Relaxed structures from a DFT study of a Si dangling bond (backed by three C) near the interface of Al2O3 on 4H-SiC(0001)

They can include metastable forms and reference structures, such as a clean host or a free molecule. Learned potentials proposed many of the starting structures, and made any amorphous part.

A periodic cell (Al50C75H3O81Si75, charge -1), relaxed in r2SCAN:
284
Lattice="11.0974 0 0 -0.4268 11.0892 0 0.2194 0.2714 24.2736" pbc="T T T"
C 8.167 0.783 0.118
C 10.315 3.066 0.217
C 7.302 3.733 0.21
C 4.269 4.425 0.172
C 6.473 6.642 0.22
C 0.425 8.193 0.203
C 5.574 9.614 0.175
C 0.045 0.076 0.29
C 5.163 1.503 0.311
C 3.418 7.5 0.274
C 8.665 8.899 0.259
C 2.576 10.463 0.28
C 2.202 2.322 0.373
C 1.281 5.223 0.374
C 9.447 5.965 0.423
Si 6.473 0.251 0.803
Si 8.594 2.507 0.791
Si 5.596 3.256 0.842
Si 4.728 6.176 0.765
Si 6.879 8.386 0.791
Si 0.446 1.826 0.883
Si 7.718 5.436 0.903
Si 1.691 7.003 0.867
Si 3.911 9.193 0.9
Si 0.861 9.883 0.882
Si 8.987 10.668 0.855
Si 3.479 1.058 0.98
Si 2.626 4.042 1.001
Si 9.902 7.685 0.988
Si 10.693 4.727 1.051
C 6.457 0.283 2.721
C 8.588 2.509 2.723
C 5.59 3.256 2.747
C 4.723 6.212 2.703
C 6.893 8.424 2.712
C 3.461 1.045 2.823
C 0.479 1.79 2.776
C 2.606 4.012 2.845
C 7.719 5.458 2.787
C 1.738 6.954 2.773
C 9.868 7.692 2.84
C 3.878 9.191 2.773
C 0.902 9.911 2.773
C 9.01 10.654 2.753
C 10.705 4.728 2.88
Si 1.744 0.545 3.419
Si 9.856 1.29 3.396
Si 6.88 2.015 3.368
Si 3.901 2.777 3.438
Si 8.983 4.222 3.437
Si 6.005 4.983 3.393
Si 3.035 5.747 3.42
Si 8.147 7.19 3.412
Si 5.173 7.933 3.363
Si 2.175 8.678 3.414
Si 10.286 9.427 3.42
Si 7.303 10.147 3.381
Si 4.332 10.897 3.414
Si 0.898 3.499 3.463
Si 0.048 6.465 3.464
C 1.748 0.543 5.304
C 9.857 1.288 5.294
C 6.871 2.017 5.274
C 3.891 2.766 5.316
C 0.899 3.498 5.334
C 8.993 4.234 5.321
C 6.007 4.985 5.288
C 3.034 5.731 5.309
C 0.046 6.46 5.336
C 8.145 7.197 5.303
C 5.165 7.934 5.271
C 2.178 8.675 5.304
C 10.287 9.426 5.305
C 7.297 10.147 5.279
C 4.315 10.894 5.297
Si 6.448 0.291 5.92
Si 3.46 1.036 5.93
Si 0.468 1.772 5.94
Si 8.568 2.51 5.933
Si 5.602 3.26 5.929
Si 2.61 4.002 5.947
Si 7.712 5.475 5.94
Si 4.74 6.218 5.941
Si 9.853 7.697 5.937
Si 6.863 8.425 5.933
Si 3.889 9.165 5.931
Si 0.899 9.905 5.936
Si 8.999 10.651 5.924
Si 10.708 4.731 5.954
Si 1.755 6.952 5.955
C 6.438 0.288 7.802
C 3.457 1.036 7.807
C 0.472 1.768 7.818
C 8.564 2.51 7.819
C 5.605 3.263 7.808
C 2.607 3.997 7.824
C 10.707 4.73 7.832
C 7.719 5.481 7.818
C 4.737 6.216 7.822
C 1.751 6.942 7.831
C 9.853 7.699 7.809
C 6.856 8.423 7.819
C 3.883 9.165 7.818
C 0.901 9.897 7.815
C 8.996 10.649 7.805
Si 8.131 0.781 8.445
Si 5.17 1.536 8.431
Si 10.276 2.995 8.443
Si 10.713 11.124 8.437
Si 2.186 2.27 8.451
Si 7.303 3.772 8.466
Si 4.321 4.495 8.471
Si 1.325 5.218 8.47
Si 9.424 5.98 8.457
Si 6.431 6.695 8.508
Si 3.461 7.437 8.488
Si 0.466 8.169 8.458
Si 8.562 8.921 8.451
Si 5.586 9.652 8.47
Si 2.605 10.403 8.456
C 8.11 0.776 10.34
C 5.171 1.539 10.299
C 10.264 2.982 10.322
C 4.316 4.467 10.339
C 9.445 5.996 10.326
C 0.466 8.163 10.348
C 8.557 8.931 10.326
C 10.713 11.111 10.316
C 2.184 2.267 10.354
C 7.314 3.79 10.38
C 1.327 5.201 10.372
C 6.434 6.687 10.389
C 3.436 7.442 10.361
C 5.572 9.644 10.376
C 2.599 10.42 10.357
Si 0.466 1.754 10.903
Si 8.545 2.5 10.901
Si 5.604 3.267 10.923
Si 2.63 3.988 10.95
Si 10.69 4.728 10.945
Si 0.896 9.882 10.949
Si 8.985 10.648 10.913
Si 6.394 0.283 10.983
Si 3.48 1.058 10.956
Si 1.749 6.926 10.97
Si 9.846 7.72 10.966
Si 6.853 8.399 11.015
Si 3.858 9.144 10.96
Si 7.764 5.544 11.053
Si 4.702 6.19 11.243
H 0.491 1.701 12.378
O 10.59 4.67 12.528
O 9.077 10.743 12.548
O 6.183 0.339 12.617
O 3.63 1.145 12.635
O 8.439 2.439 12.566
O 5.618 3.17 12.597
O 2.752 3.955 12.633
O 1.787 6.902 12.639
O 9.747 7.903 12.623
O 6.925 8.312 12.619
O 3.726 9.266 12.619
O 0.876 9.707 12.6
O 8.029 5.692 12.69
Al 4.245 10.836 13.475
Al 4.017 2.903 13.553
Al 8.12 7.436 13.562
Al 9.573 1.071 13.746
Al 6.908 2.366 13.747
Al 9.355 4.134 13.652
Al 2.028 8.506 13.658
Al 10.172 9.453 13.684
Al 2.694 5.493 13.822
O 10.335 2.646 14.133
O 10.483 11.142 14.416
O 7.97 1.038 14.609
O 5.139 1.941 14.635
O 7.745 3.773 14.601
O 8.71 8.925 14.625
O 2.723 10.172 14.61
O 3.974 4.401 14.714
O 2.912 7.14 14.716
O 0.483 8.785 14.773
O 2.046 1.698 14.879
O 1.323 4.588 14.921
Al 1.1 11.074 14.86
Al 0.737 2.85 15.021
O 9.78 5.241 15.057
O 5.162 10.461 15.139
O 7.638 6.834 15.251
Al 7.954 5.147 15.723
Al 6.692 11.185 15.773
Al 0.19 5.51 15.925
Al 3.829 9.626 16.06
Al 4.743 1.388 16.244
Al 8.158 8.396 16.22
Al 4.45 4.411 16.399
Al 2.855 7.178 16.469
O 10.98 2.415 16.617
O 0.995 6.909 16.619
Al 0.386 8.633 16.591
O 0.599 10.69 16.614
O 6.236 4.399 16.76
O 4.543 8.018 16.828
O 6.403 1.388 16.895
O 2.324 8.899 16.86
O 7.374 10.025 16.903
O 3.485 11.132 17.037
O 4.06 2.792 17.13
O 9.715 8.474 17.152
O 8.874 5.065 17.321
O 3.266 5.552 17.258
Al 0.243 0.962 17.535
O 0.353 4.728 17.607
Al 6.859 2.96 17.676
Al 10.047 3.589 17.721
O 7.301 7.459 17.726
Al 1.929 10.459 17.855
O 8.539 2.627 18.063
Al 5.635 7.788 18.204
O 1.848 1.123 18.373
Al 1.88 5.191 18.39
Al 8.649 6.479 18.356
O 9.673 11.246 18.535
Al 3.285 2.135 18.569
O 0.586 9.078 18.621
Al 7.126 10.325 18.681
O 5.551 9.491 18.895
Al 9.906 9.079 18.968
O 10.629 2.65 19.227
O 2.383 3.578 19.194
Al 9.159 1.481 19.384
O 6.173 3.464 19.352
O 9.825 7.245 19.42
O 2.69 10.023 19.364
O 4.604 1.2 19.475
O 5.365 6.463 19.515
O 7.375 0.825 19.552
O 8.197 9.316 19.61
O 1.694 6.446 19.676
Al 4.309 10.481 19.667
O 8.139 5.514 19.767
Al 1.788 8.426 19.825
Al 6.479 5.119 19.937
Al 1.016 2.848 20.095
Al 5.931 2.051 20.444
O 3.393 8.139 20.591
Al 9.434 6.289 20.92
O 1.517 1.376 21.034
O 10.213 9.706 20.953
Al 4.429 6.895 21.055
O 9.62 1.172 21.193
O 0.684 4.183 21.184
Al 1.506 5.816 21.421
Al 8.521 9.19 21.405
O 4.518 10.335 21.434
Al 11.156 0.272 21.482
O 1.372 9.077 21.518
O 4.426 2.562 21.601
O 3.423 5.475 21.598
O 11.021 6.844 21.733
O 8.282 7.4 21.708
O 7.207 2.342 21.79
O 6.448 5.149 21.779
O 5.731 7.884 21.852
O 9.251 4.69 22.015
Al 3.03 9.335 22.033
O 7.273 10.364 21.964
Al 2.986 1.445 22.117
Al 8.265 0.947 22.376
Al 7.658 3.959 22.519
Al -0.005 8.525 22.526
Al 5.757 9.603 22.484
Al 3.937 4.066 22.614
Al 6.885 6.787 22.567
Al 10.847 4.199 22.731
O 2.751 10.962 23.026
O 0.382 0.352 23.138
O 3.517 8.04 23.118
O 9.363 9.146 23.117
O 2.6 2.818 23.171
O 1.228 5.255 23.216
H 5.358 1.767 23.491
H 9.718 6.285 23.61

A periodic cell (Al50C75H3O81Si75, charge +1), relaxed in r2SCAN:
284
Lattice="11.0974 0 0 -0.4268 11.0892 0 0.2194 0.2714 24.2736" pbc="T T T"
C 8.168 0.784 0.118
C 10.317 3.067 0.217
C 7.305 3.734 0.208
C 4.272 4.426 0.171
C 6.475 6.643 0.219
C 0.429 8.195 0.202
C 5.576 9.616 0.175
C 0.048 0.077 0.289
C 5.165 1.504 0.31
C 3.42 7.501 0.276
C 8.667 8.901 0.256
C 2.579 10.464 0.282
C 2.204 2.323 0.372
C 1.282 5.223 0.371
C 9.45 5.967 0.422
Si 6.475 0.253 0.795
Si 8.597 2.508 0.783
Si 5.599 3.258 0.833
Si 4.73 6.176 0.757
Si 6.881 8.388 0.782
Si 8.99 10.67 0.848
Si 0.449 1.828 0.876
Si 7.721 5.437 0.894
Si 1.693 7.003 0.859
Si 3.914 9.195 0.895
Si 0.864 9.884 0.877
Si 3.482 1.06 0.976
Si 2.628 4.043 0.994
Si 10.695 4.728 1.044
Si 9.905 7.687 0.98
C 6.461 0.287 2.72
C 8.592 2.511 2.721
C 5.595 3.259 2.746
C 4.728 6.215 2.703
C 6.898 8.428 2.709
C 3.465 1.049 2.823
C 0.483 1.793 2.775
C 2.61 4.015 2.844
C 7.724 5.461 2.785
C 1.742 6.957 2.772
C 9.874 7.696 2.837
C 3.882 9.194 2.773
C 0.906 9.915 2.773
C 9.015 10.658 2.751
C 10.71 4.731 2.878
Si 5.178 7.938 3.348
Si 1.748 0.548 3.411
Si 9.861 1.293 3.386
Si 6.885 2.018 3.355
Si 3.905 2.779 3.426
Si 8.989 4.224 3.423
Si 6.01 4.986 3.378
Si 3.039 5.75 3.406
Si 8.153 7.194 3.397
Si 2.178 8.682 3.402
Si 10.291 9.431 3.41
Si 7.309 10.153 3.367
Si 4.337 10.902 3.404
Si 0.902 3.501 3.452
Si 0.052 6.468 3.452
C 1.754 0.548 5.304
C 9.864 1.294 5.292
C 6.878 2.023 5.271
C 3.896 2.77 5.314
C 0.905 3.502 5.332
C 9.002 4.237 5.314
C 6.015 4.989 5.287
C 3.038 5.735 5.309
C 0.05 6.464 5.333
C 8.153 7.203 5.295
C 5.172 7.942 5.269
C 2.182 8.681 5.301
C 10.293 9.432 5.303
C 7.305 10.157 5.274
C 4.322 10.901 5.296
Si 6.455 0.299 5.906
Si 3.463 1.041 5.92
Si 0.474 1.775 5.933
Si 8.576 2.515 5.921
Si 5.608 3.26 5.907
Si 2.613 4.003 5.926
Si 10.714 4.734 5.939
Si 7.727 5.478 5.91
Si 4.746 6.224 5.907
Si 1.755 6.959 5.932
Si 9.861 7.705 5.922
Si 6.877 8.439 5.903
Si 3.893 9.176 5.908
Si 0.903 9.912 5.926
Si 9.008 10.659 5.913
C 6.446 0.297 7.797
C 3.463 1.044 7.809
C 0.479 1.775 7.821
C 8.571 2.518 7.815
C 5.613 3.264 7.804
C 2.61 3.999 7.821
C 10.716 4.734 7.826
C 7.74 5.482 7.801
C 4.747 6.224 7.83
C 1.752 6.949 7.826
C 9.862 7.706 7.805
C 6.874 8.443 7.8
C 3.889 9.181 7.813
C 0.907 9.904 7.816
C 9.007 10.66 7.804
Si 8.141 0.789 8.439
Si 5.175 1.534 8.426
Si 2.188 2.27 8.448
Si 10.282 2.999 8.439
Si 4.32 4.468 8.402
Si 9.444 5.987 8.444
Si 6.489 6.72 8.409
Si 3.443 7.471 8.414
Si 8.582 8.937 8.439
Si 10.722 11.132 8.438
Si 7.315 3.773 8.454
Si 1.323 5.222 8.458
Si 0.467 8.181 8.451
Si 5.598 9.669 8.454
Si 2.605 10.417 8.452
C 8.119 0.784 10.336
C 5.174 1.556 10.3
C 10.27 2.986 10.322
C 4.322 4.48 10.347
C 9.451 6.002 10.317
C 6.483 6.713 10.334
C 0.481 8.161 10.348
C 8.571 8.94 10.32
C 10.729 11.116 10.324
C 2.199 2.283 10.362
C 7.319 3.798 10.374
C 1.322 5.206 10.366
C 3.445 7.455 10.359
C 5.587 9.661 10.361
C 2.61 10.422 10.359
Si 4.767 6.228 10.532
Si 0.473 1.761 10.912
Si 8.555 2.501 10.907
Si 5.633 3.256 10.944
Si 10.68 4.725 10.949
Si 8.998 10.66 10.918
Si 6.408 0.303 10.984
Si 3.487 1.066 10.966
Si 2.599 4.003 10.965
Si 7.794 5.527 11.043
Si 1.729 6.913 10.98
Si 9.852 7.723 10.97
Si 6.875 8.447 11.006
Si 3.887 9.188 10.97
Si 0.906 9.88 10.961
H 0.509 1.72 12.386
O 10.573 4.676 12.532
O 6.181 0.351 12.612
O 3.628 1.151 12.64
O 8.426 2.448 12.564
O 5.592 3.201 12.608
O 2.774 4.032 12.637
O 1.842 6.872 12.634
O 9.74 7.897 12.621
O 6.891 8.273 12.597
O 3.775 9.256 12.614
O 0.889 9.672 12.602
O 9.067 10.737 12.55
O 7.979 5.713 12.665
Al 4.257 10.829 13.493
Al 3.982 2.883 13.59
Al 8.108 7.436 13.57
Al 9.357 4.11 13.677
Al 1.987 8.487 13.701
Al 10.17 9.436 13.708
Al 9.569 1.047 13.762
Al 6.902 2.364 13.766
Al 2.525 5.417 13.97
O 10.328 2.626 14.133
O 10.505 11.132 14.397
O 7.962 1.03 14.608
O 5.134 1.936 14.639
O 7.735 3.777 14.591
O 8.687 8.921 14.618
O 2.711 10.151 14.594
O 3.926 4.397 14.737
O 2.871 7.083 14.733
O 2.058 1.73 14.848
O 0.456 8.738 14.781
Al 1.115 11.1 14.878
O 1.244 4.567 14.973
O 9.755 5.246 15.048
Al 0.701 2.82 15.064
O 5.164 10.445 15.128
O 7.611 6.827 15.237
Al 7.929 5.144 15.737
Al 6.688 11.178 15.783
Al 0.115 5.509 16.001
Al 3.832 9.617 16.069
Al 8.141 8.39 16.228
Al 4.747 1.394 16.264
Al 4.445 4.411 16.427
Al 2.841 7.172 16.498
O 10.96 2.396 16.63
O 0.977 6.895 16.644
Al 0.371 8.623 16.614
O 0.595 10.706 16.608
O 6.239 4.391 16.754
O 4.531 8.005 16.822
O 2.312 8.895 16.84
O 6.407 1.388 16.892
O 7.366 10.015 16.903
O 3.476 11.129 17.013
O 4.057 2.791 17.142
O 9.701 8.464 17.149
O 8.892 5.072 17.316
O 3.254 5.543 17.269
Al 0.236 0.961 17.581
O 0.342 4.708 17.645
Al 6.854 2.953 17.699
O 7.289 7.444 17.713
Al 10.038 3.573 17.757
Al 1.925 10.458 17.85
O 8.533 2.629 18.092
Al 5.627 7.778 18.207
O 1.856 1.115 18.375
Al 1.876 5.181 18.418
Al 8.644 6.483 18.364
O 9.658 11.216 18.543
Al 3.286 2.133 18.591
O 0.58 9.078 18.607
Al 7.118 10.311 18.687
O 5.539 9.482 18.885
Al 9.897 9.086 18.98
O 10.647 2.597 19.219
O 2.382 3.571 19.208
O 2.694 10.006 19.343
Al 9.149 1.456 19.401
O 6.16 3.461 19.355
O 9.825 7.244 19.421
O 4.605 1.19 19.47
O 5.356 6.459 19.513
O 7.369 0.812 19.551
O 8.18 9.296 19.611
O 1.691 6.448 19.68
Al 4.306 10.471 19.673
O 8.134 5.509 19.764
Al 1.78 8.428 19.828
Al 6.473 5.117 19.944
Al 1.016 2.839 20.112
Al 5.922 2.047 20.453
O 3.381 8.137 20.602
Al 9.435 6.288 20.922
O 10.203 9.701 20.942
O 1.522 1.366 21.037
Al 4.422 6.894 21.057
O 9.621 1.163 21.199
O 0.672 4.184 21.179
Al 1.505 5.817 21.425
Al 8.515 9.184 21.406
O 4.512 10.334 21.436
Al 11.159 0.261 21.485
O 1.365 9.099 21.514
O 4.424 2.556 21.599
O 3.419 5.473 21.598
O 11.024 6.847 21.734
O 8.283 7.394 21.713
O 7.207 2.338 21.788
O 6.443 5.144 21.781
O 5.727 7.881 21.852
O 9.249 4.689 22.014
Al 3.024 9.334 22.038
O 7.27 10.361 21.965
Al 2.986 1.44 22.122
Al 8.262 0.943 22.377
Al 7.657 3.956 22.514
Al -0.005 8.525 22.523
Al 5.753 9.6 22.481
Al 3.938 4.065 22.609
Al 6.882 6.784 22.564
Al 10.843 4.197 22.729
O 2.755 10.96 23.034
O 0.39 0.353 23.139
O 3.514 8.04 23.122
O 9.366 9.15 23.115
O 2.602 2.817 23.171
O 1.227 5.252 23.216
H 5.358 1.768 23.489
H 9.721 6.285 23.608

A periodic cell (Al50C75H3O81Si75, net moment 1 μB), relaxed in r2SCAN:
284
Lattice="11.0974 0 0 -0.4268 11.0892 0 0.2194 0.2714 24.2736" pbc="T T T"
C 8.168 0.784 0.118
C 10.317 3.067 0.217
C 7.305 3.734 0.208
C 4.272 4.425 0.171
C 6.475 6.643 0.219
C 0.428 8.194 0.204
C 5.575 9.615 0.175
C 0.048 0.077 0.289
C 5.165 1.504 0.31
C 3.42 7.5 0.274
C 8.668 8.9 0.256
C 2.578 10.463 0.281
C 2.204 2.323 0.373
C 1.283 5.223 0.372
C 9.45 5.966 0.422
Si 6.475 0.252 0.799
Si 8.596 2.508 0.787
Si 5.598 3.258 0.837
Si 4.73 6.176 0.761
Si 6.882 8.388 0.786
Si 0.449 1.827 0.88
Si 7.721 5.437 0.898
Si 1.694 7.003 0.863
Si 3.914 9.194 0.897
Si 0.863 9.884 0.88
Si 8.99 10.67 0.852
Si 3.482 1.059 0.978
Si 2.628 4.042 0.997
Si 10.695 4.728 1.048
Si 9.905 7.686 0.984
C 6.461 0.285 2.72
C 8.592 2.51 2.722
C 5.594 3.258 2.745
C 4.727 6.214 2.702
C 6.898 8.427 2.709
C 3.465 1.048 2.823
C 0.483 1.792 2.775
C 2.61 4.014 2.844
C 7.724 5.46 2.785
C 1.742 6.956 2.772
C 9.873 7.695 2.839
C 3.882 9.193 2.772
C 0.906 9.914 2.773
C 9.014 10.656 2.751
C 10.709 4.73 2.879
Si 1.748 0.547 3.415
Si 9.861 1.292 3.391
Si 6.884 2.017 3.361
Si 3.905 2.779 3.432
Si 8.988 4.224 3.429
Si 6.01 4.985 3.384
Si 3.039 5.749 3.412
Si 8.152 7.193 3.404
Si 5.178 7.936 3.355
Si 2.179 8.68 3.408
Si 10.291 9.43 3.415
Si 7.308 10.151 3.374
Si 4.336 10.899 3.409
Si 0.902 3.5 3.458
Si 0.052 6.467 3.458
C 1.754 0.547 5.304
C 9.864 1.292 5.293
C 6.877 2.021 5.272
C 3.896 2.769 5.315
C 0.906 3.501 5.333
C 9.001 4.236 5.316
C 6.014 4.988 5.284
C 3.039 5.734 5.306
C 0.051 6.463 5.334
C 8.152 7.201 5.298
C 5.172 7.94 5.267
C 2.183 8.678 5.303
C 10.293 9.43 5.303
C 7.304 10.153 5.276
C 4.321 10.898 5.297
Si 6.455 0.296 5.912
Si 3.465 1.04 5.925
Si 0.474 1.775 5.936
Si 8.575 2.514 5.926
Si 5.608 3.262 5.918
Si 2.615 4.004 5.937
Si 10.714 4.733 5.945
Si 7.723 5.477 5.923
Si 4.746 6.222 5.922
Si 1.759 6.956 5.944
Si 9.861 7.701 5.929
Si 6.873 8.433 5.917
Si 3.894 9.171 5.92
Si 0.904 9.909 5.931
Si 9.007 10.655 5.918
C 6.445 0.293 7.799
C 3.464 1.041 7.809
C 0.479 1.773 7.82
C 8.571 2.515 7.816
C 5.611 3.266 7.806
C 2.615 4 7.822
C 10.716 4.732 7.828
C 7.733 5.483 7.806
C 4.747 6.221 7.814
C 1.758 6.947 7.829
C 9.863 7.704 7.806
C 6.869 8.434 7.807
C 3.889 9.173 7.817
C 0.908 9.901 7.816
C 9.005 10.656 7.804
Si 8.14 0.786 8.441
Si 5.176 1.538 8.427
Si 2.192 2.273 8.448
Si 10.283 2.999 8.44
Si 4.327 4.493 8.439
Si 9.438 5.984 8.447
Si 8.575 8.929 8.442
Si 10.722 11.129 8.437
Si 7.312 3.775 8.457
Si 1.329 5.221 8.461
Si 6.458 6.707 8.456
Si 3.464 7.448 8.455
Si 0.473 8.175 8.454
Si 5.596 9.66 8.461
Si 2.61 10.41 8.454
C 8.118 0.781 10.337
C 5.176 1.55 10.299
C 10.27 2.986 10.323
C 4.325 4.48 10.338
C 9.455 6 10.32
C 6.47 6.703 10.347
C 0.48 8.162 10.348
C 8.57 8.937 10.321
C 10.725 11.115 10.321
C 2.196 2.279 10.359
C 7.32 3.796 10.374
C 1.329 5.205 10.366
C 3.449 7.447 10.357
C 5.584 9.653 10.369
C 2.608 10.423 10.36
Si 0.474 1.76 10.908
Si 8.553 2.502 10.901
Si 5.621 3.264 10.929
Si 10.691 4.727 10.947
Si 4.761 6.217 10.946
Si 8.995 10.655 10.913
Si 6.404 0.294 10.983
Si 3.487 1.065 10.961
Si 2.621 4.001 10.953
Si 7.787 5.538 11.041
Si 1.748 6.919 10.972
Si 9.855 7.722 10.966
Si 6.872 8.423 11.005
Si 3.876 9.166 10.964
Si 0.905 9.882 10.955
H 0.504 1.712 12.383
O 10.588 4.673 12.531
O 9.071 10.739 12.548
O 6.181 0.349 12.615
O 3.63 1.155 12.64
O 8.431 2.445 12.564
O 5.607 3.194 12.601
O 2.77 4.016 12.634
O 1.827 6.873 12.637
O 9.746 7.899 12.62
O 6.909 8.285 12.604
O 3.753 9.258 12.618
O 0.885 9.686 12.601
O 8.011 5.697 12.675
Al 4.249 10.832 13.481
Al 4.008 2.906 13.567
Al 8.116 7.434 13.564
Al 9.35 4.128 13.658
Al 2.005 8.493 13.68
Al 10.168 9.444 13.694
Al 9.566 1.06 13.751
Al 6.904 2.367 13.755
Al 2.551 5.436 13.928
O 10.322 2.638 14.134
O 10.489 11.137 14.406
O 7.963 1.035 14.608
O 5.137 1.952 14.639
O 7.736 3.777 14.595
O 8.698 8.92 14.62
O 2.713 10.157 14.602
O 3.935 4.407 14.728
O 2.878 7.098 14.729
O 0.467 8.76 14.777
O 2.041 1.71 14.873
Al 1.102 11.083 14.87
O 1.263 4.572 14.959
O 9.759 5.249 15.049
Al 0.704 2.824 15.051
O 5.156 10.462 15.134
O 7.617 6.831 15.241
Al 7.936 5.146 15.729
Al 6.686 11.185 15.779
Al 0.133 5.51 15.977
Al 3.825 9.624 16.066
Al 8.145 8.392 16.223
Al 4.74 1.392 16.251
Al 4.442 4.411 16.415
Al 2.841 7.175 16.488
O 10.957 2.402 16.629
O 0.977 6.901 16.636
Al 0.372 8.628 16.603
O 0.589 10.694 16.612
O 6.233 4.396 16.757
O 4.532 8.011 16.822
O 2.313 8.896 16.85
O 6.4 1.389 16.894
O 7.365 10.02 16.901
O 3.473 11.132 17.024
O 4.053 2.792 17.136
O 9.702 8.468 17.151
O 8.883 5.071 17.316
O 3.254 5.547 17.266
Al 0.232 0.958 17.56
O 0.341 4.715 17.633
Al 6.849 2.957 17.689
Al 10.035 3.579 17.747
O 7.29 7.451 17.717
Al 1.921 10.457 17.854
O 8.528 2.631 18.084
Al 5.626 7.783 18.205
O 1.845 1.117 18.373
Al 1.874 5.184 18.408
Al 8.642 6.483 18.36
O 9.656 11.23 18.539
Al 3.28 2.131 18.579
O 0.579 9.078 18.614
Al 7.119 10.316 18.684
O 5.54 9.486 18.887
Al 9.897 9.083 18.978
O 10.632 2.621 19.227
O 2.378 3.572 19.201
Al 9.148 1.467 19.397
O 6.16 3.463 19.354
O 9.822 7.244 19.42
O 2.689 10.013 19.353
O 4.6 1.194 19.472
O 5.357 6.462 19.513
O 7.366 0.816 19.552
O 8.183 9.302 19.61
O 1.69 6.447 19.679
Al 4.305 10.475 19.67
O 8.133 5.511 19.764
Al 1.78 8.427 19.828
Al 6.472 5.118 19.941
Al 1.013 2.842 20.106
Al 5.922 2.048 20.45
O 3.383 8.137 20.597
Al 9.433 6.287 20.921
O 10.203 9.704 20.941
O 1.517 1.369 21.035
Al 4.423 6.896 21.058
O 9.618 1.166 21.197
O 0.676 4.184 21.182
Al 1.504 5.816 21.424
Al 8.516 9.186 21.406
O 4.514 10.333 21.434
Al 11.155 0.264 21.483
O 1.365 9.09 21.517
O 4.423 2.558 21.6
O 3.42 5.473 21.597
O 11.022 6.845 21.733
O 8.281 7.396 21.71
O 7.205 2.34 21.788
O 6.444 5.146 21.78
O 5.728 7.882 21.851
O 9.249 4.689 22.013
Al 3.025 9.335 22.036
O 7.27 10.362 21.965
Al 2.984 1.442 22.121
Al 8.261 0.944 22.378
Al 7.657 3.957 22.516
Al -0.005 8.522 22.528
Al 5.754 9.601 22.483
Al 3.937 4.066 22.612
Al 6.882 6.785 22.566
Al 10.844 4.199 22.731
O 2.752 10.961 23.03
O 0.385 0.351 23.138
O 3.515 8.04 23.119
O 9.367 9.146 23.114
O 2.6 2.818 23.171
O 1.227 5.254 23.216
H 5.358 1.767 23.49
H 9.722 6.287 23.608
